Relaxed crystal structures

Na3PSe4 (I-43m), relaxed in HSEsol:
{"group": "I-43m", "cell": {"a": 7.242}, "sites": [["Na", "6b", 0, 0.5, 0.5], ["P", "2a", 0, 0, 0], ["Se", "8c", 0.176, 0.176, 0.176]]}

InP (F-43m), relaxed in HSEsol:
{"group": "F-43m", "cell": {"a": 5.852}, "sites": [["In", "4a", 0, 0, 0], ["P", "4c", 0.25, 0.25, 0.25]]}

InAl3P4 (P-43m), relaxed in HSEsol:
{"group": "P-43m", "cell": {"a": 5.545}, "sites": [["In", "1a", 0, 0, 0], ["Al", "3c", 0, 0.5, 0.5], ["P", "4e", 0.2605, 0.2605, 0.2605]]}

Li3PSe4 (P-43m), relaxed in HSEsol:
{"group": "P-43m", "cell": {"a": 5.648}, "sites": [["P", "1a", 0, 0, 0], ["Li", "3c", 0, 0.5, 0.5], ["Se", "4e", 0.2247, 0.2247, 0.2247]]}

Li3PSe4 (P-43m), relaxed in HSEsol:
{"group": "P-43m", "cell": {"a": 6.24}, "sites": [["P", "1a", 0, 0, 0], ["Li", "3d", 0.5, 0, 0], ["Se", "4e", 0.2031, 0.2031, 0.2031]]}

Na3PSe4 (P-43m), relaxed in HSEsol:
{"group": "P-43m", "cell": {"a": 7.077}, "sites": [["P", "1a", 0, 0, 0], ["Na", "3d", 0.5, 0, 0], ["Se", "4e", 0.1796, 0.1796, 0.1796]]}

Li3PSe4 (I-42m), relaxed in HSEsol:
{"group": "I-42m", "cell": {"a": 5.871, "c": 10.368}, "sites": [["P", "2a", 0, 0, 0], ["Li", "2b", 0, 0, 0.5], ["Li", "4d", 0, 0.5, 0.25], ["Se", "8i", 0.2161, 0.2161, 0.1223]]}

Li3PSe4 (I-43m), relaxed in HSEsol:
{"group": "I-43m", "cell": {"a": 6.845}, "sites": [["Li", "6b", 0, 0.5, 0.5], ["P", "2a", 0, 0, 0], ["Se", "8c", 0.185, 0.185, 0.185]]}
